Relaxed crystal structures

YRu2Ge2 (I4/mmm), relaxed in r2SCAN+rVV10:
{"group": "I4/mmm", "cell": {"a": 4.231, "c": 9.763}, "sites": [["Y", "2a", 0, 0, 0], ["Ru", "4d", 0, 0.5, 0.25], ["Ge", "4e", 0, 0, 0.3693]]}

Y3Co2 (Pnnm), relaxed in r2SCAN+rVV10:
{"group": "Pnnm", "cell": {"a": 12.009, "b": 9.525, "c": 3.993}, "sites": [["Y", "4g", 0.1207, 0.1914, 0], ["Y", "4g", 0.3832, 0.3708, 0], ["Y", "4g", 0.138, 0.5691, 0], ["Co", "4g", 0.2784, 0.8462, 0], ["Co", "4g", 0.4634, 0.8905, 0]]}

Y3Rh2 (R-3), relaxed in r2SCAN+rVV10:
{"group": "R-3", "cell": {"a": 8.555, "c": 16.368}, "sites": [["Y", "3a", 0, 0, 0], ["Y", "6c", 0, 0, 0.2032], ["Y", "18f", 0.3206, 0.4075, 0.0723], ["Rh", "18f", 0.3138, 0.0498, 0.098]]}

La2YRh2 (R-3), relaxed in r2SCAN+rVV10:
{"group": "R-3", "cell": {"a": 8.797, "c": 16.857}, "sites": [["Y", "3a", 0, 0, 0], ["Y", "6c", 0, 0, 0.1987], ["La", "18f", 0.3154, 0.4024, 0.0737], ["Rh", "18f", 0.3092, 0.0537, 0.0969]]}

Na3Y8Ir9 (P4/mmm), relaxed in r2SCAN+rVV10:
{"group": "P4/mmm", "cell": {"a": 3.353, "c": 37.194}, "sites": [["Ir", "1a", 0, 0, 0], ["Ir", "2g", 0, 0, 0.094], ["Ir", "2g", 0, 0, 0.1877], ["Ir", "2g", 0, 0, 0.281], ["Ir", "2g", 0, 0, 0.3711], ["Y", "2h", 0.5, 0.5, 0.047], ["Y", "2h", 0.5, 0.5, 0.1412], ["Y", "2h", 0.5, 0.5, 0.2353], ["Y", "2h", 0.5, 0.5, 0.3297], ["Na", "2h", 0.5, 0.5, 0.4205], ["Na", "1b", 0, 0, 0.5]]}

SrY2IrPt (Pmmn), relaxed in r2SCAN+rVV10:
{"group": "Pmmn", "origin": 2, "cell": {"a": 3.857, "b": 4.234, "c": 33.677}, "sites": [["Y", "2a", 0.25, 0.25, 0.0324], ["Y", "2b", 0.25, 0.75, 0.1234], ["Y", "2b", 0.25, 0.75, 0.809], ["Y", "2a", 0.25, 0.25, 0.7248], ["Ir", "2a", 0.25, 0.25, 0.9471], ["Pt", "2b", 0.25, 0.75, 0.8953], ["Ir", "2b", 0.25, 0.75, 0.2086], ["Pt", "2a", 0.25, 0.25, 0.2656], ["Sr", "2a", 0.25, 0.25, 0.3571], ["Sr", "2a", 0.25, 0.25, 0.5475]]}

BaY2IrPt (Pmmn), relaxed in r2SCAN+rVV10:
{"group": "Pmmn", "origin": 2, "cell": {"a": 3.857, "b": 4.258, "c": 34.899}, "sites": [["Y", "2a", 0.25, 0.25, 0.0311], ["Y", "2b", 0.25, 0.75, 0.1184], ["Y", "2b", 0.25, 0.75, 0.8162], ["Y", "2a", 0.25, 0.25, 0.736], ["Ir", "2a", 0.25, 0.25, 0.9491], ["Pt", "2b", 0.25, 0.75, 0.8994], ["Ir", "2b", 0.25, 0.75, 0.2008], ["Pt", "2a", 0.25, 0.25, 0.2564], ["Ba", "2a", 0.25, 0.25, 0.347], ["Ba", "2a", 0.25, 0.25, 0.5506]]}

SrY2IrPt (Pmmn), no spin, relaxed in r2SCAN+rVV10:
{"group": "Pmmn", "origin": 2, "cell": {"a": 3.905, "b": 4.186, "c": 33.786}, "sites": [["Y", "2a", 0.25, 0.25, 0.0324], ["Y", "2b", 0.25, 0.75, 0.1209], ["Y", "2b", 0.25, 0.75, 0.8127], ["Y", "2a", 0.25, 0.25, 0.7248], ["Ir", "2a", 0.25, 0.25, 0.9465], ["Ir", "2b", 0.25, 0.75, 0.8963], ["Pt", "2b", 0.25, 0.75, 0.2085], ["Pt", "2a", 0.25, 0.25, 0.2658], ["Sr", "2a", 0.25, 0.25, 0.357], ["Sr", "2a", 0.25, 0.25, 0.5475]]}

Y5IrPt2Sb2 (Cmcm), relaxed in r2SCAN+rVV10:
{"group": "Cmcm", "cell": {"a": 4.044, "b": 55.988, "c": 4.373}, "sites": [["Pt", "4c", 0, 0.0151, 0.25], ["Y", "4c", 0, 0.4735, 0.25], ["Y", "4c", 0, 0.0658, 0.25], ["Ir", "4c", 0, 0.4238, 0.25], ["Pt", "4c", 0, 0.6074, 0.25], ["Y", "4c", 0, 0.8846, 0.25], ["Y", "4c", 0, 0.662, 0.25], ["Sb", "4c", 0, 0.831, 0.25], ["Sb", "4c", 0, 0.7203, 0.25], ["Y", "4c", 0, 0.7761, 0.25]]}

Y5IrPt2As2 (Cmcm), relaxed in r2SCAN+rVV10:
{"group": "Cmcm", "cell": {"a": 3.964, "b": 55.586, "c": 4.147}, "sites": [["Pt", "4c", 0, 0.0164, 0.25], ["Y", "4c", 0, 0.4717, 0.25], ["Y", "4c", 0, 0.0688, 0.25], ["Ir", "4c", 0, 0.4207, 0.25], ["Pt", "4c", 0, 0.6124, 0.25], ["Y", "4c", 0, 0.878, 0.25], ["Y", "4c", 0, 0.6707, 0.25], ["As", "4c", 0, 0.8277, 0.25], ["As", "4c", 0, 0.7233, 0.25], ["Y", "4c", 0, 0.7756, 0.25]]}

Y5IrPt2As2 (Cmcm), no spin, relaxed in r2SCAN+rVV10:
{"group": "Cmcm", "cell": {"a": 3.972, "b": 55.531, "c": 4.146}, "sites": [["Ir", "4c", 0, 0.0157, 0.25], ["Y", "4c", 0, 0.4734, 0.25], ["Y", "4c", 0, 0.0668, 0.25], ["Pt", "4c", 0, 0.4209, 0.25], ["Pt", "4c", 0, 0.6126, 0.25], ["Y", "4c", 0, 0.878, 0.25], ["Y", "4c", 0, 0.6709, 0.25], ["As", "4c", 0, 0.8277, 0.25], ["As", "4c", 0, 0.7233, 0.25], ["Y", "4c", 0, 0.7755, 0.25]]}

Sr4Y6Pt7Si3 (Amm2), no spin, relaxed in r2SCAN+rVV10:
{"group": "Amm2", "cell": {"a": 4.244, "b": 4.144, "c": 53.629}, "sites": [["Y", "2a", 0, 0, 0.4733], ["Pt", "2b", 0.5, 0, 0.9863], ["Si", "2a", 0, 0, 0.0153], ["Y", "2b", 0.5, 0, 0.527], ["Y", "2a", 0, 0, 0.0711], ["Si", "2b", 0.5, 0, 0.5833], ["Pt", "2a", 0, 0, 0.6093], ["Y", "2b", 0.5, 0, 0.1257], ["Y", "2a", 0, 0, 0.8762], ["Pt", "2b", 0.5, 0, 0.3928], ["Si", "2a", 0, 0, 0.4174], ["Y", "2b", 0.5, 0, 0.9316], ["Sr", "2a", 0, 0, 0.6691], ["Pt", "2b", 0.5, 0, 0.1793], ["Pt", "2a", 0, 0, 0.2137], ["Sr", "2b", 0.5, 0, 0.7281], ["Sr", "2a", 0, 0, 0.274], ["Pt", "2b", 0.5, 0, 0.7884], ["Pt", "2a", 0, 0, 0.8228], ["Sr", "2b", 0.5, 0, 0.333]]}

Ca4Y6Pt7Si3 (Amm2), relaxed in r2SCAN+rVV10:
{"group": "Amm2", "cell": {"a": 4.186, "b": 3.99, "c": 53.283}, "sites": [["Y", "2a", 0, 0, 0.4724], ["Pt", "2b", 0.5, 0, 0.9852], ["Si", "2a", 0, 0, 0.0161], ["Y", "2b", 0.5, 0, 0.5279], ["Y", "2a", 0, 0, 0.0729], ["Si", "2b", 0.5, 0, 0.5847], ["Pt", "2a", 0, 0, 0.6135], ["Y", "2b", 0.5, 0, 0.1296], ["Y", "2a", 0, 0, 0.8713], ["Pt", "2b", 0.5, 0, 0.3876], ["Si", "2a", 0, 0, 0.4152], ["Y", "2b", 0.5, 0, 0.9288], ["Ca", "2a", 0, 0, 0.6724], ["Pt", "2b", 0.5, 0, 0.1826], ["Pt", "2a", 0, 0, 0.2158], ["Ca", "2b", 0.5, 0, 0.7291], ["Ca", "2a", 0, 0, 0.2719], ["Pt", "2b", 0.5, 0, 0.7852], ["Pt", "2a", 0, 0, 0.8183], ["Ca", "2b", 0.5, 0, 0.3285]]}
